Relaxed structures from a DFT study of C2 adsorbed on Si-terminated C49-TiSi2(021) (axes a < c < b)

They can include metastable forms and reference structures, such as a clean host or a free molecule. Learned potentials proposed many of the starting structures, and made any amorphous part.

A slab (C2Si60Ti30), relaxed in rev-vdW-DF2 with the first 50 atoms held:
92
Lattice="11.7086 0 0 -1.6479 11.592 0 0 0 22.5" pbc="T T F"
Si 1.822 2.099 6
Si 10.859 4.418 6
Si 8.188 6.736 6
Si 5.517 9.055 6
Si 2.845 11.373 6
Si 8.806 2.053 6.371
Si 6.135 4.371 6.371
Si 3.464 6.689 6.371
Si 0.793 9.008 6.371
Si 9.83 11.326 6.371
Ti 7.108 0.096 7.026
Ti 4.437 2.414 7.026
Ti 1.766 4.732 7.026
Ti -0.906 7.051 7.026
Ti 8.132 9.369 7.026
Ti 11.299 2.226 7.299
Ti 8.627 4.544 7.299
Ti 5.956 6.863 7.299
Ti 3.285 9.181 7.299
Ti 0.614 11.499 7.299
Si 9.6 0.269 7.954
Si 6.929 2.587 7.954
Si 4.258 4.906 7.954
Si 1.586 7.224 7.954
Si -1.085 9.543 7.954
Si 4.876 0.222 8.325
Si 2.205 2.541 8.325
Si -0.466 4.859 8.325
Si 8.571 7.177 8.325
Si 5.9 9.496 8.325
Si 0.732 0.844 9.162
Si 9.77 3.162 9.162
Si 7.098 5.481 9.162
Si 4.427 7.799 9.162
Si 1.756 10.117 9.162
Si 7.717 0.797 9.533
Si 5.045 3.115 9.533
Si 2.374 5.434 9.533
Si -0.297 7.752 9.533
Si 8.74 10.07 9.533
Ti 3.347 1.158 10.188
Ti 0.676 3.477 10.188
Ti 9.713 5.795 10.188
Ti 7.042 8.114 10.188
Ti 4.371 10.432 10.188
Ti 10.209 0.97 10.46
Ti 7.538 3.289 10.46
Ti 4.866 5.607 10.46
Ti 2.195 7.926 10.46
Ti -0.476 10.244 10.46
Si 5.832 1.356 11.118
Si 3.169 3.657 11.133
Si 0.501 5.974 11.133
Si 9.534 8.294 11.139
Si 6.87 10.596 11.099
Si 1.165 1.342 11.509
Si 10.183 3.64 11.54
Si 7.502 5.95 11.527
Si 4.823 8.241 11.498
Si 2.165 10.595 11.505
Si 6.051 4.243 12.345
Si 3.37 6.571 12.336
Si 0.692 8.903 12.318
Si 9.782 11.241 12.316
Si 8.72 1.959 12.358
Si 4.906 11.105 12.661
Si 3.924 1.839 12.79
Si 1.263 4.154 12.81
Si 10.291 6.467 12.809
Si 7.639 8.802 12.828
Ti 3.221 9.136 13.325
Ti 0.581 11.454 13.318
Ti 11.288 2.174 13.371
Ti 8.576 4.498 13.39
Ti 5.926 6.823 13.402
Ti 7.494 11.343 13.484
Ti 6.468 1.99 13.614
Ti 3.803 4.361 13.611
Ti 1.124 6.699 13.605
Ti 10.155 9.02 13.609
Si 4.756 0.124 14.304
Si 5.71 9.441 14.338
Si 2.133 2.449 14.358
Si -0.512 4.809 14.38
Si 8.498 7.091 14.364
Si 0.873 9.118 14.634
Si 9.912 11.448 14.633
Si 6.228 4.433 14.667
Si 3.537 6.776 14.658
Si 9.042 2.186 14.789
C 8.126 0.666 15.236
C 6.173 10.999 15.208

A slab (C2Si60Ti30), relaxed in rev-vdW-DF2 with the first 50 atoms held:
92
Lattice="11.7086 0 0 -1.6479 11.592 0 0 0 22.5" pbc="T T F"
Si 1.822 2.099 6
Si 10.859 4.418 6
Si 8.188 6.736 6
Si 5.517 9.055 6
Si 2.845 11.373 6
Si 8.806 2.053 6.371
Si 6.135 4.371 6.371
Si 3.464 6.689 6.371
Si 0.793 9.008 6.371
Si 9.83 11.326 6.371
Ti 7.108 0.096 7.026
Ti 4.437 2.414 7.026
Ti 1.766 4.732 7.026
Ti -0.906 7.051 7.026
Ti 8.132 9.369 7.026
Ti 11.299 2.226 7.299
Ti 8.627 4.544 7.299
Ti 5.956 6.863 7.299
Ti 3.285 9.181 7.299
Ti 0.614 11.499 7.299
Si 9.6 0.269 7.954
Si 6.929 2.587 7.954
Si 4.258 4.906 7.954
Si 1.586 7.224 7.954
Si -1.085 9.543 7.954
Si 4.876 0.222 8.325
Si 2.205 2.541 8.325
Si -0.466 4.859 8.325
Si 8.571 7.177 8.325
Si 5.9 9.496 8.325
Si 0.732 0.844 9.162
Si 9.77 3.162 9.162
Si 7.098 5.481 9.162
Si 4.427 7.799 9.162
Si 1.756 10.117 9.162
Si 7.717 0.797 9.533
Si 5.045 3.115 9.533
Si 2.374 5.434 9.533
Si -0.297 7.752 9.533
Si 8.74 10.07 9.533
Ti 3.347 1.158 10.188
Ti 0.676 3.477 10.188
Ti 9.713 5.795 10.188
Ti 7.042 8.114 10.188
Ti 4.371 10.432 10.188
Ti 10.209 0.97 10.46
Ti 7.538 3.289 10.46
Ti 4.866 5.607 10.46
Ti 2.195 7.926 10.46
Ti -0.476 10.244 10.46
Si 6.871 10.615 11.142
Si 5.846 1.347 11.159
Si 3.16 3.646 11.171
Si 0.494 5.96 11.17
Si 9.548 8.296 11.159
Si 1.182 1.287 11.474
Si 10.145 3.67 11.474
Si 7.488 5.967 11.501
Si 4.84 8.275 11.515
Si 2.183 10.572 11.501
Si 6.011 4.256 12.325
Si 3.362 6.572 12.329
Si 0.697 8.869 12.324
Si 8.734 1.98 12.389
Si 9.768 11.244 12.388
Si 3.946 1.812 12.811
Si 1.251 4.14 12.806
Si 10.277 6.482 12.807
Si 7.638 8.8 12.828
Si 4.967 11.119 12.827
Ti 11.266 2.188 13.116
Ti 8.538 4.548 13.291
Ti 5.909 6.827 13.342
Ti 3.256 9.13 13.343
Ti 0.629 11.41 13.29
Ti 6.512 2.07 13.649
Ti 10.17 9.057 13.649
Ti 7.505 11.346 13.593
Ti 3.76 4.354 13.655
Ti 1.109 6.653 13.655
Si 4.805 0.14 14.363
Si 2.008 2.343 14.427
Si -0.637 4.636 14.43
Si 8.503 7.094 14.362
Si 5.841 9.428 14.364
Si 6.209 4.48 14.636
Si 3.54 6.777 14.641
Si 0.89 9.096 14.636
Si 11.545 0.09 14.785
Si 9.152 2.169 14.786
C 0.296 1.944 15.174
C 10.924 2.884 15.175

A slab (C2Si60Ti30), relaxed in rev-vdW-DF2 with the first 50 atoms held:
92
Lattice="11.7086 0 0 -1.6479 11.592 0 0 0 22.5" pbc="T T F"
Si 1.822 2.099 6
Si 10.859 4.418 6
Si 8.188 6.736 6
Si 5.517 9.055 6
Si 2.845 11.373 6
Si 8.806 2.053 6.371
Si 6.135 4.371 6.371
Si 3.464 6.689 6.371
Si 0.793 9.008 6.371
Si 9.83 11.326 6.371
Ti 7.108 0.096 7.026
Ti 4.437 2.414 7.026
Ti 1.766 4.732 7.026
Ti -0.906 7.051 7.026
Ti 8.132 9.369 7.026
Ti 11.299 2.226 7.299
Ti 8.627 4.544 7.299
Ti 5.956 6.863 7.299
Ti 3.285 9.181 7.299
Ti 0.614 11.499 7.299
Si 9.6 0.269 7.954
Si 6.929 2.587 7.954
Si 4.258 4.906 7.954
Si 1.586 7.224 7.954
Si -1.085 9.543 7.954
Si 4.876 0.222 8.325
Si 2.205 2.541 8.325
Si -0.466 4.859 8.325
Si 8.571 7.177 8.325
Si 5.9 9.496 8.325
Si 0.732 0.844 9.162
Si 9.77 3.162 9.162
Si 7.098 5.481 9.162
Si 4.427 7.799 9.162
Si 1.756 10.117 9.162
Si 7.717 0.797 9.533
Si 5.045 3.115 9.533
Si 2.374 5.434 9.533
Si -0.297 7.752 9.533
Si 8.74 10.07 9.533
Ti 3.347 1.158 10.188
Ti 0.676 3.477 10.188
Ti 9.713 5.795 10.188
Ti 7.042 8.114 10.188
Ti 4.371 10.432 10.188
Ti 10.209 0.97 10.46
Ti 7.538 3.289 10.46
Ti 4.866 5.607 10.46
Ti 2.195 7.926 10.46
Ti -0.476 10.244 10.46
Si 5.836 1.347 11.147
Si 0.495 5.967 11.12
Si 6.878 10.605 11.147
Si 3.179 3.65 11.161
Si 9.532 8.299 11.161
Si 1.147 1.307 11.523
Si 10.187 3.644 11.518
Si 7.498 5.957 11.522
Si 4.866 8.233 11.464
Si 2.123 10.615 11.465
Si 8.713 1.944 12.323
Si 6.024 4.263 12.335
Si 9.739 11.2 12.336
Si 3.382 6.609 12.391
Si 0.725 8.917 12.393
Si 4.987 11.143 12.72
Si 3.932 1.858 12.818
Si 1.254 4.131 12.802
Si 10.279 6.46 12.803
Si 7.649 8.792 12.818
Ti 3.261 9.153 13.112
Ti 11.251 2.169 13.336
Ti 8.577 4.489 13.336
Ti 5.91 6.856 13.381
Ti 0.613 11.454 13.382
Ti 1.086 6.647 13.533
Ti 6.471 2.044 13.625
Ti 3.776 4.42 13.646
Ti 10.211 8.996 13.647
Ti 7.48 11.329 13.624
Si -0.554 4.761 14.336
Si 2.137 2.452 14.365
Si 8.49 7.101 14.365
Si 5.646 9.42 14.422
Si 3.187 11.554 14.422
Si 8.884 2.14 14.638
Si 6.205 4.478 14.647
Si 9.925 11.411 14.648
Si 3.465 7.029 14.801
Si 1.128 9.054 14.8
C 3.892 9.883 15.133
C 2.984 8.835 15.316

A slab (C2Si60Ti30), relaxed in rev-vdW-DF2 with the first 50 atoms held:
92
Lattice="11.7086 0 0 -1.6479 11.592 0 0 0 22.5" pbc="T T F"
Si 1.822 2.099 6
Si 10.859 4.418 6
Si 8.188 6.736 6
Si 5.517 9.055 6
Si 2.845 11.373 6
Si 8.806 2.053 6.371
Si 6.135 4.371 6.371
Si 3.464 6.689 6.371
Si 0.793 9.008 6.371
Si 9.83 11.326 6.371
Ti 7.108 0.096 7.026
Ti 4.437 2.414 7.026
Ti 1.766 4.732 7.026
Ti -0.906 7.051 7.026
Ti 8.132 9.369 7.026
Ti 11.299 2.226 7.299
Ti 8.627 4.544 7.299
Ti 5.956 6.863 7.299
Ti 3.285 9.181 7.299
Ti 0.614 11.499 7.299
Si 9.6 0.269 7.954
Si 6.929 2.587 7.954
Si 4.258 4.906 7.954
Si 1.586 7.224 7.954
Si -1.085 9.543 7.954
Si 4.876 0.222 8.325
Si 2.205 2.541 8.325
Si -0.466 4.859 8.325
Si 8.571 7.177 8.325
Si 5.9 9.496 8.325
Si 0.732 0.844 9.162
Si 9.77 3.162 9.162
Si 7.098 5.481 9.162
Si 4.427 7.799 9.162
Si 1.756 10.117 9.162
Si 7.717 0.797 9.533
Si 5.045 3.115 9.533
Si 2.374 5.434 9.533
Si -0.297 7.752 9.533
Si 8.74 10.07 9.533
Ti 3.347 1.158 10.188
Ti 0.676 3.477 10.188
Ti 9.713 5.795 10.188
Ti 7.042 8.114 10.188
Ti 4.371 10.432 10.188
Ti 10.209 0.97 10.46
Ti 7.538 3.289 10.46
Ti 4.866 5.607 10.46
Ti 2.195 7.926 10.46
Ti -0.476 10.244 10.46
Si 5.836 1.329 11.112
Si 3.184 3.658 11.122
Si 0.501 5.974 11.132
Si 9.54 8.304 11.123
Si 6.86 10.601 11.112
Si 1.12 1.336 11.517
Si 10.146 3.596 11.538
Si 7.531 5.934 11.517
Si 4.871 8.293 11.514
Si 2.182 10.627 11.514
Si 6.061 4.265 12.329
Si 3.424 6.596 12.307
Si 0.705 8.955 12.307
Si 9.735 11.238 12.33
Si 8.676 1.902 12.384
Si 3.893 1.825 12.789
Si 1.305 4.165 12.77
Si 10.307 6.515 12.771
Si 7.625 8.748 12.788
Si 4.936 11.084 12.782
Ti 5.942 6.783 13.331
Ti 3.252 9.143 13.314
Ti 0.536 11.474 13.331
Ti 6.361 2.034 13.536
Ti 11.216 2.236 13.467
Ti 8.649 4.464 13.466
Ti 1.234 6.818 13.544
Ti 7.485 11.22 13.536
Ti 3.809 4.377 13.6
Ti 10.163 9.024 13.6
Si 4.76 0.111 14.326
Si 2.141 2.458 14.346
Si 8.498 7.102 14.346
Si 5.806 9.365 14.326
Si -0.195 5.17 14.486
Si 3.611 6.806 14.621
Si 0.888 9.17 14.621
Si 6.237 4.407 14.656
Si 9.851 11.432 14.656
Si 8.455 1.647 14.908
C 10.428 3.922 15.003
C 9.597 2.962 15.138

A slab (C2Si60Ti30), relaxed in rev-vdW-DF2 with the first 50 atoms held:
92
Lattice="11.7086 0 0 -1.6479 11.592 0 0 0 22.5" pbc="T T F"
Si 1.822 2.099 6
Si 10.859 4.418 6
Si 8.188 6.736 6
Si 5.517 9.055 6
Si 2.845 11.373 6
Si 8.806 2.053 6.371
Si 6.135 4.371 6.371
Si 3.464 6.689 6.371
Si 0.793 9.008 6.371
Si 9.83 11.326 6.371
Ti 7.108 0.096 7.026
Ti 4.437 2.414 7.026
Ti 1.766 4.732 7.026
Ti -0.906 7.051 7.026
Ti 8.132 9.369 7.026
Ti 11.299 2.226 7.299
Ti 8.627 4.544 7.299
Ti 5.956 6.863 7.299
Ti 3.285 9.181 7.299
Ti 0.614 11.499 7.299
Si 9.6 0.269 7.954
Si 6.929 2.587 7.954
Si 4.258 4.906 7.954
Si 1.586 7.224 7.954
Si -1.085 9.543 7.954
Si 4.876 0.222 8.325
Si 2.205 2.541 8.325
Si -0.466 4.859 8.325
Si 8.571 7.177 8.325
Si 5.9 9.496 8.325
Si 0.732 0.844 9.162
Si 9.77 3.162 9.162
Si 7.098 5.481 9.162
Si 4.427 7.799 9.162
Si 1.756 10.117 9.162
Si 7.717 0.797 9.533
Si 5.045 3.115 9.533
Si 2.374 5.434 9.533
Si -0.297 7.752 9.533
Si 8.74 10.07 9.533
Ti 3.347 1.158 10.188
Ti 0.676 3.477 10.188
Ti 9.713 5.795 10.188
Ti 7.042 8.114 10.188
Ti 4.371 10.432 10.188
Ti 10.209 0.97 10.46
Ti 7.538 3.289 10.46
Ti 4.866 5.607 10.46
Ti 2.195 7.926 10.46
Ti -0.476 10.244 10.46
Si 5.841 1.335 11.119
Si 3.162 3.654 11.128
Si 0.501 5.963 11.128
Si 9.537 8.289 11.118
Si 6.881 10.627 11.152
Si 1.129 1.309 11.533
Si 10.174 3.62 11.532
Si 7.497 5.981 11.496
Si 4.847 8.283 11.506
Si 2.195 10.583 11.496
Si 6.026 4.297 12.318
Si 3.385 6.598 12.332
Si 0.735 8.89 12.317
Si 8.682 1.974 12.406
Si 9.769 11.192 12.407
Si 3.9 1.843 12.786
Si 1.24 4.126 12.792
Si 10.312 6.439 12.786
Si 7.644 8.807 12.814
Si 4.973 11.126 12.816
Ti 8.554 4.585 13.306
Ti 5.921 6.84 13.338
Ti 3.268 9.143 13.338
Ti 0.664 11.433 13.306
Ti 11.241 2.159 13.423
Ti 6.382 2.092 13.549
Ti 10.21 8.932 13.549
Ti 3.767 4.365 13.595
Ti 1.12 6.663 13.596
Ti 7.531 11.374 13.661
Si 4.809 0.164 14.324
Si -0.575 4.747 14.35
Si 8.522 7.103 14.324
Si 2.109 2.417 14.35
Si 5.868 9.458 14.375
Si 6.159 4.533 14.637
Si 0.951 9.055 14.636
Si 3.556 6.794 14.653
Si 8.456 2.565 14.864
Si -1.323 11.049 14.866
C 10.814 0.694 15.213
C 9.849 1.53 15.208
